Computed properties of SrCaIn2Al2Te8 (P422)

SrCaIn2Al2Te8 was modelled from BaInAlTe4 (P4/nbm; itself a constructed crystal) by replacing 50% of the Ba by Sr in an ordered pattern, then replacing Ba by Ca.

How was it computed?
The geometry is from r2SCAN (VASP, 520 eV cutoff) under symmetry constraints. Values from the hybrid HSE06 (VASP) and PBEsol (GPAW) follow a separate relaxation.

Computing times, on virtual CPUs of a shared Intel Xeon server
Method | k-points | One run
r2SCAN (VASP) | 3×3×4 | not given
PBEsol (GPAW) | 3×3×4 | 3.8 min on 2 CPUs
mBJ (VASP) | 3×3×4 | not given
r2SCAN0 (VASP) | 2×2×2 | not given
HSE06 (VASP) | 2×2×2 | not given
One run is the wall time to compute the 14-atom cell from scratch, at fixed geometry with those k-points, plus any analysis of its bands, orbitals and charges, which differs between methods. Semilocal runs correct the energies, forces and stresses of HSE06 (VASP) for a coarse k-mesh, and a single run's time leaves them out.

Spin-orbit coupling is left out of the properties listed below, though the crystal holds Te. The HSE06 k-mesh is coarse, which can put its gap about 0.05 eV off.

Where are the atoms?
The crystal is tetragonal (P422). Its primitive cell in fractional coordinates:
a, b, c = 8.319, 8.319, 7.051 Å; α, β, γ = 90°, 90°, 90°
Al 0.5 0 0
Al 0 0.5 0
In 0.5 0 0.5
In 0 0.5 0.5
Te 0.819 0.6733 0.2305
Te 0.6733 0.819 0.7695
Te 0.3267 0.819 0.2305
Te 0.181 0.6733 0.7695
Te 0.181 0.3267 0.2305
Te 0.3267 0.181 0.7695
Te 0.6733 0.181 0.2305
Te 0.819 0.3267 0.7695
Sr 0 0 0
Ca 0.5 0.5 0

What is known of its stability?
At 0 K, PBEsol finds no imaginary vibration at the zone centre.

What does the calculation predict?
Property | Method and value
Band gap (eV) | r2SCAN gives 1.01, HSE06 gives 1.35, PBEsol gives 0.52
Formation energy (eV/atom) | r2SCAN gives −0.932, HSE06 gives −0.917, PBEsol gives −0.736
Volume per atom (Å³) | r2SCAN gives 34.85, HSE06 gives 34.48, PBEsol gives 32.75
Bulk modulus (GPa) | r2SCAN gives 26, PBEsol gives 27

In r2SCAN the gap is indirect; the valence edge is mainly Te p; the conduction edge is mainly In s and Te p. r2SCAN0 typically makes a semiconductor's gap 0.7 eV too wide. The hybrid r2SCAN0 in the program VASP disagrees on the band gap, giving 2.20 eV.